Relaxed point defects in Rh3Cr2 (Cmcm)

Each is one defect in a periodic cell, named by the atoms that it adds and removes. Nearby atoms may have rearranged, and its site needn't be the most stable one. Unless it was free, the lattice is the bulk crystal's, which may come from another functional.

One Rh vacancy (Cr32Rh47), relaxed in r2SCAN+rVV10:
79
Lattice="6.7736 2.3148 8.5538 -13.5472 -4.6296 0 -6.7805 -11.5533 0" pbc="T T T"
Rh -16.248 -12.366 1.069
Rh -13.557 -12.387 1.069
Rh -10.882 -12.344 1.069
Cr -14.917 -10.079 1.069
Cr -12.183 -10.06 1.069
Rh -6.76 -10.08 1.069
Rh -9.461 -10.024 1.069
Rh -13.559 -7.778 1.069
Cr -5.385 -7.779 1.069
Rh -10.881 -7.726 1.069
Cr -8.144 -7.713 1.069
Rh -6.776 -5.464 1.069
Cr -12.184 -5.444 1.069
Rh -9.484 -5.374 1.069
Rh -4.11 -5.408 1.069
Cr -8.145 -3.115 1.069
Cr -5.418 -3.124 1.069
Rh -2.691 -3.092 1.069
Cr -1.355 -0.807 1.069
Cr -14.918 -13.061 3.21
Cr -12.21 -13.066 3.214
Rh -10.873 -10.785 3.212
Cr -8.147 -10.754 3.216
Rh -13.55 -10.741 3.219
Cr -5.406 -10.727 3.17
Rh -9.455 -8.458 3.208
Rh -4.098 -8.495 3.178
Cr -12.204 -8.445 3.212
Rh -6.777 -8.422 3.194
Rh -10.866 -6.154 3.196
Cr -8.141 -6.125 3.209
Cr -5.429 -6.126 3.211
Rh -2.684 -6.149 3.208
Rh -9.474 -3.807 3.195
Rh -6.777 -3.805 3.201
Rh -4.095 -3.846 3.216
Cr -1.366 -3.818 3.209
Rh -2.677 -1.528 3.21
Rh -0.005 -1.488 3.205
Rh -6.777 -10.069 5.336
Rh -9.465 -10.028 5.348
Rh -4.106 -10.023 5.34
Rh -10.879 -7.72 5.343
Cr -8.121 -7.742 5.345
Cr -5.41 -7.741 5.331
Rh -2.691 -7.713 5.344
Rh -9.465 -5.396 5.338
Rh -6.779 -5.449 5.344
Rh -4.105 -5.405 5.349
Cr -1.348 -5.427 5.347
Cr -8.124 -3.126 5.335
Rh -0.006 -3.134 5.348
Cr 1.354 -0.807 5.34
Rh -13.551 -12.384 5.356
Rh -10.879 -12.338 5.353
Cr -12.183 -10.056 5.361
Cr -5.42 -3.122 5.353
Rh -2.691 -3.081 5.354
Cr -1.351 -0.811 5.358
Cr -12.18 -13.042 7.522
Rh -10.872 -10.81 7.514
Cr -5.436 -10.751 7.479
Cr -8.144 -10.746 7.483
Rh -9.457 -8.464 7.484
Rh -4.099 -8.47 7.48
Rh -6.776 -8.426 7.474
Cr -1.374 -8.439 7.476
Cr -8.14 -6.133 7.484
Cr -5.431 -6.131 7.481
Rh -2.682 -6.143 7.484
Rh -0.004 -6.107 7.498
Rh -6.778 -3.803 7.487
Rh -4.093 -3.84 7.496
Cr -1.367 -3.81 7.483
Cr 1.345 -3.811 7.481
Rh -2.701 -1.492 7.498
Rh -0.004 -1.491 7.491
Rh 2.679 -1.531 7.477
Rh 4.097 0.787 7.482
